Relaxed point defects in SiC (P63mc)

Each is one defect in a periodic cell, named by the atoms that it adds and removes. Nearby atoms may have rearranged, and its site needn't be the most stable one. Unless it was free, the lattice is the bulk crystal's, which may come from another functional.

One interstitial Br atom (BrC48Si48, charge -1), loosely relaxed in r2SCAN:
97
Lattice="0 0 10.0762 9.233 5.3307 0 0 10.6613 0" pbc="T T T"
Si 4.582 2.673 -0.001
Si 6.189 5.324 0.005
Si 3.191 5.439 0.017
Si 1.545 7.958 0.002
Si 4.682 7.973 0.012
Si 7.742 8.002 0
Si 6.133 10.656 0.004
Si 9.133 10.771 0.017
Si 7.642 13.305 0.011
Br 1.546 1.74 0.553
C 4.592 2.657 1.899
C 6.174 5.319 1.891
C 3.148 5.374 1.905
C 1.546 7.971 1.89
C 4.651 7.984 1.892
C 7.732 7.988 1.9
C 3.097 10.608 1.908
C 6.148 10.65 1.89
C 9.177 10.706 1.904
C 7.673 13.315 1.891
C 9.226 15.937 1.909
Si 1.544 4.464 2.401
C 1.546 2.641 2.473
Si 4.628 4.442 2.534
Si 3.105 7.113 2.533
Si 6.175 7.092 2.521
Si 1.544 9.739 2.534
Si 4.634 9.742 2.528
Si 7.693 9.772 2.533
Si 6.146 12.423 2.52
Si 9.216 12.446 2.533
Si 7.688 15.072 2.528
Si 9.2 7.067 2.664
Si 3.122 12.399 2.665
C 4.619 4.424 4.426
C 1.544 4.487 4.418
C 0.002 7.12 4.415
C 3.087 7.12 4.414
C 6.155 7.087 4.412
C 4.642 9.745 4.411
C 1.544 9.768 4.423
C 7.702 9.755 4.424
C 6.167 12.417 4.411
C 7.679 15.075 4.41
C 9.18 7.06 4.52
C 3.142 12.392 4.521
Si 1.545 2.667 4.99
Si 0.02 5.34 5.026
Si 3.07 5.339 5.026
Si 6.157 5.312 5.042
Si 1.546 7.995 5.039
Si 4.629 7.981 5.038
Si 6.167 10.643 5.041
Si 7.694 13.311 5.038
Si 7.676 7.977 5.068
Si 3.113 10.622 5.053
Si 4.648 13.308 5.068
Si 9.21 15.952 5.053
C 1.545 2.647 6.941
C 3.094 5.349 6.901
C 6.167 5.317 6.928
C 1.546 7.99 6.923
C 4.636 7.982 6.92
C 7.681 7.985 6.932
C 3.113 10.613 6.903
C 6.157 10.648 6.928
C 9.229 10.682 6.901
C 4.643 13.315 6.932
C 7.688 13.313 6.919
C 9.211 15.943 6.903
Si 3.108 3.572 7.508
Si 1.546 6.216 7.533
Si 7.712 6.205 7.548
Si 9.217 8.905 7.504
Si 1.546 11.471 7.478
Si 4.613 11.535 7.549
Si 4.64 6.215 7.551
Si 3.095 8.85 7.559
Si 6.163 8.877 7.57
Si 7.685 11.547 7.55
Si 6.162 14.207 7.57
Si 9.23 14.18 7.559
C 1.546 11.014 9.221
C 3.232 3.73 9.334
C 9.091 9.063 9.328
C 1.548 6.212 9.427
C 7.745 6.205 9.448
C 4.71 6.255 9.439
C 4.581 11.535 9.448
C 7.613 11.589 9.44
C 6.147 3.555 9.464
C 3.14 8.754 9.45
C 6.179 8.886 9.464
C 9.187 14.085 9.451
Si 1.543 3.775 10.036
Si 3.131 10.495 10.047
Si 9.194 15.825 10.047

One interstitial Br atom (BrC48Si48, charge +1), loosely relaxed in r2SCAN:
97
Lattice="0 0 10.0762 9.233 5.3307 0 0 10.6613 0" pbc="T T T"
Si 0.014 5.322 0.007
Si 3.102 5.318 0.014
Si 4.632 7.989 0.014
Si 6.16 10.648 0.013
Si 4.629 13.32 0.013
Br 0.014 10.086 0.932
C 1.545 2.653 1.89
C 0.014 5.326 1.888
C 3.101 5.317 1.888
C 6.196 5.327 1.907
C 1.562 7.986 1.933
C 4.631 7.985 1.895
C 7.715 7.984 1.889
C 6.159 10.649 1.888
C 3.064 10.658 1.908
C 4.629 13.316 1.895
C 7.698 13.316 1.931
Si 1.557 4.447 2.511
Si 4.627 4.429 2.518
Si 0.012 7.093 2.544
Si 3.103 7.08 2.528
Si 6.172 7.105 2.532
Si 4.63 9.76 2.518
Si 7.701 9.778 2.511
Si 3.086 12.436 2.533
Si 6.155 12.412 2.527
C 0.011 0.077 2.632
Si 0.012 1.885 2.661
Si 7.62 4.414 2.739
Si 1.636 9.746 2.74
C 4.617 4.427 4.409
C 1.554 4.458 4.401
C 0.014 7.111 4.434
C 3.113 7.088 4.412
C 6.177 7.1 4.427
C 4.643 9.758 4.408
C 7.705 9.789 4.401
C 3.082 12.43 4.427
C 6.146 12.419 4.412
C 0.014 1.846 4.538
C 1.614 9.736 4.584
C 7.646 15.066 4.583
Si 0.014 5.332 5.037
Si 3.094 5.324 5.038
Si 4.636 7.987 5.044
Si 7.692 8.04 5.049
Si 0.015 10.667 5.049
Si 6.167 10.655 5.037
Si 4.625 13.318 5.044
Si 1.571 2.709 5.05
Si 6.117 5.322 5.067
Si 1.589 7.947 5.06
Si 3.145 10.653 5.068
Si 7.672 13.278 5.058
C 1.577 2.724 6.903
C 0.014 5.327 6.929
C 3.093 5.329 6.931
C 6.109 5.325 6.919
C 1.592 7.946 6.906
C 4.629 7.995 6.935
C 7.684 8.053 6.903
C 3.154 10.655 6.919
C 6.169 10.66 6.93
C 4.632 13.325 6.936
C 7.67 13.276 6.905
C 0.014 0.014 7.017
Si 7.558 6.311 7.449
Si 0.015 8.737 7.414
Si 1.707 11.643 7.449
Si 0.015 3.561 7.553
Si 3.114 3.572 7.575
Si 1.558 6.191 7.572
Si 4.605 6.226 7.581
Si 3.097 8.878 7.56
Si 6.15 8.902 7.574
Si 7.704 11.522 7.571
Si 4.658 11.557 7.58
Si 6.167 14.209 7.559
Si 0.016 0.086 8.995
C 0.016 8.73 9.219
C 1.633 0.953 9.288
C 7.634 6.284 9.29
C 0.015 3.552 9.445
C 3.1 3.553 9.465
C 1.564 6.191 9.463
C 4.632 6.213 9.472
C 3.089 8.879 9.455
C 6.163 8.883 9.465
C 4.63 11.543 9.471
C 7.698 11.521 9.462
C 6.175 14.21 9.453
Si 1.547 2.665 10.061
Si 6.192 5.324 10.069
Si 1.569 7.963 10.061
Si 7.714 7.996 10.06
Si 3.071 10.655 10.07
Si 7.692 13.294 10.059

One interstitial Br atom (BrC48Si48, atomic moments summing to 0.4 μB), loosely relaxed in r2SCAN:
97
Lattice="0 0 10.0762 9.233 5.3307 0 0 10.6613 0" pbc="T T T"
Si 4.59 2.669 0.009
Si 6.182 5.314 0.005
Si 3.169 5.448 0.019
Si 1.544 7.958 0.001
Si 4.694 7.953 0.012
Si 7.735 7.999 0.009
Si 6.14 10.645 0.005
Si 9.155 10.78 0.019
Si 7.63 13.284 0.012
Si 1.545 3.676 0.195
Br 1.543 1.589 0.277
C 4.609 2.669 1.896
C 6.168 5.328 1.891
C 3.119 5.386 1.922
C 1.545 7.988 1.889
C 4.651 7.992 1.893
C 7.715 7.998 1.895
C 3.097 10.621 1.891
C 6.154 10.658 1.89
C 9.204 10.717 1.92
C 7.673 13.323 1.893
C 9.226 15.95 1.892
C 1.546 2.808 2.149
Si 4.623 4.453 2.536
Si 3.105 7.137 2.539
Si 6.176 7.099 2.528
Si 1.543 9.752 2.522
Si 4.639 9.755 2.529
Si 7.697 9.783 2.535
Si 6.145 12.43 2.528
Si 9.215 12.468 2.539
Si 7.682 15.085 2.529
Si 3.092 1.79 2.572
Si 1.543 4.563 2.602
Si 9.229 7.119 2.571
C 4.616 4.439 4.43
C 0 7.122 4.426
C 3.089 7.122 4.425
C 6.17 7.097 4.419
C 1.544 9.77 4.406
C 4.642 9.757 4.405
C 7.705 9.77 4.429
C 6.152 12.427 4.419
C 7.68 15.087 4.405
C 1.545 4.49 4.489
C 9.23 7.094 4.451
C 3.092 12.425 4.451
Si 6.161 5.321 5.045
Si 1.545 8.002 5.042
Si 4.638 7.99 5.039
Si 3.105 10.635 5.015
Si 6.163 10.651 5.044
Si 7.686 13.321 5.039
Si 9.218 15.965 5.015
Si 1.545 2.671 5.061
Si 0 5.353 5.067
Si 3.091 5.352 5.068
Si 7.701 7.991 5.057
Si 4.622 13.322 5.058
C 3.094 5.341 6.939
C 6.167 5.314 6.93
C 1.546 7.99 6.925
C 4.645 7.974 6.917
C 7.705 7.987 6.941
C 3.12 10.609 6.871
C 6.157 10.645 6.929
C 9.23 10.672 6.939
C 4.619 13.316 6.942
C 7.679 13.304 6.917
C 9.204 15.939 6.871
C 1.545 2.628 6.989
Si 1.546 11.431 7.433
Si 7.713 6.2 7.545
Si 3.107 8.84 7.544
Si 4.612 11.53 7.545
Si 9.218 14.169 7.544
Si 0 3.567 7.569
Si 3.093 3.567 7.571
Si 1.547 6.219 7.555
Si 4.647 6.212 7.563
Si 6.168 8.872 7.567
Si 7.679 11.543 7.563
Si 6.157 14.202 7.567
C 1.545 10.854 9.161
C 3.189 3.72 9.428
C 1.547 6.22 9.444
C 4.707 6.236 9.45
C 7.746 6.194 9.445
C 3.158 8.721 9.44
C 9.136 9.052 9.426
C 4.58 11.524 9.445
C 9.168 14.049 9.441
C 6.181 8.876 9.461
C 7.616 11.569 9.45
C 6.145 14.207 9.461
Si 3.166 10.443 10.041
Si 9.158 15.772 10.041
